Relaxed surfaces of YGd3O6 (Ia-3)

Miller indices refer to the conventional cell with roughly a = 10.8 Å. A slab's termination, or an adsorbate's site, needn't be the most stable one. Unless it was free, the lattice is the bulk crystal's, which may come from another functional.

A (111) slab with H added as an adsorbate (Gd36HO72Y12, net moment 1 μB), relaxed in r2SCAN with the first 40 atoms held:
121
Lattice="15.2072 0 0 7.6036 13.1699 0 0 0 23.7039" pbc="T T F"
O 15.212 2.083 6.553
O 9.403 12.121 6.553
O 21.001 12.132 6.553
O 3.87 1.99 6.861
O 11.545 2.356 6.862
O 7.391 8.82 6.862
O 7.408 2.227 6.993
O 9.572 5.301 6.993
O 13.113 5.27 7.016
O 5.827 5.638 6.993
O 19.29 8.721 7.015
O 13.213 12.345 7.015
Y -0.002 -0.001 7.319
Gd 9.505 3.049 7.344
Gd 5.489 3.411 7.345
Gd 7.811 6.707 7.345
Gd 11.753 0.175 7.423
Gd 1.877 2.901 7.422
Gd 9.176 10.091 7.422
Y 7.502 0.077 7.603
Gd 13.539 3.151 7.588
Y 11.387 6.458 7.604
Y 3.917 6.632 7.604
Gd 20.913 10.149 7.588
Gd 11.165 13.036 7.588
Gd 14.881 6.398 7.784
Gd 17.429 9.688 7.784
Gd 13.306 10.25 7.784
O 16.917 7.426 7.915
O 13.178 7.973 7.914
O 15.521 10.937 7.916
O 9.597 0.755 8.191
O 3.458 4.477 8.191
O 9.75 7.933 8.192
O 15.545 4.321 8.373
O 11.175 10.713 8.373
O 18.896 11.302 8.373
O 13.424 0.939 8.632
O 1.703 1.073 8.633
O 7.679 11.156 8.633
O 5.865 3.309 9.548
O 9.406 3.422 9.547
O 7.535 6.431 9.547
O 7.269 0.065 9.778
O 11.515 6.261 9.776
O 4.021 6.842 9.777
O 11.705 13.135 9.949
O 13.178 3.56 9.951
O 14.908 6.6 10.001
O 17.243 9.618 10.003
O 20.723 9.635 9.95
O 13.477 10.125 10.001
Gd 9.25 1.208 10.389
Gd 4.008 4.547 10.391
Gd 17.06 7.344 10.41
Gd 9.531 7.423 10.393
Gd 13.037 7.888 10.407
Gd 15.518 11.104 10.387
Y 7.594 4.394 10.6
Y 15.201 4.368 10.62
Y 11.395 10.985 10.613
Y 19.032 10.983 10.611
Gd 2.16 0.896 10.809
Gd 5.664 1.361 10.809
Gd 13.349 1.416 10.804
Gd 11.184 4.24 10.78
Gd 5.941 7.576 10.805
Gd 7.309 10.835 10.793
O 15.482 2.158 11.23
O 9.345 11.831 11.217
O 20.801 12.32 11.223
O 17.22 5.214 11.26
O 11.111 8.815 11.255
O 17.289 12.316 11.271
O 11.149 1.943 11.449
O 3.706 2.523 11.42
O 7.933 8.69 11.423
O 9.341 5.471 11.649
O 7.67 2.346 11.652
O 5.792 5.356 11.651
O 13.503 7.7 12.572
O 17.001 7.85 12.574
O 15.137 10.805 12.572
O 11.629 11.246 12.849
O 14.854 4.434 12.855
O 19.122 10.731 12.894
O 5.477 0.845 13.017
O 11.743 4.316 12.994
O 5.581 8.031 12.997
O 2.051 0.828 13.229
O 13.41 1.321 13.211
O 7.292 10.986 13.195
Gd 15.525 2.334 13.487
Gd 9.479 11.717 13.461
Gd 20.701 12.238 13.472
Y 3.815 2.313 13.595
Y 11.33 2.264 13.571
Gd 16.869 5.615 13.613
Y 7.685 8.704 13.603
Gd 11.63 8.917 13.607
Gd 17.047 11.738 13.56
Gd 13.334 5.873 13.797
Gd 18.67 8.606 13.8
Gd 13.619 11.861 13.795
Gd 7.395 2.073 13.851
Gd 9.695 5.389 13.857
Gd 5.685 5.727 13.857
Y 15.191 8.762 13.876
O 9.396 3.141 14.21
O 2.092 3.501 14.16
O 5.644 3.479 14.2
O 7.78 6.549 14.198
O 9.58 9.596 14.157
O 18.857 6.433 14.347
O 11.325 6.786 14.327
O 15.455 13.122 14.341
O 11.101 0.09 14.505
O 15.201 6.698 14.648
O 13.404 9.825 14.638
O 16.988 9.827 14.633
H 10.909 0.105 15.45
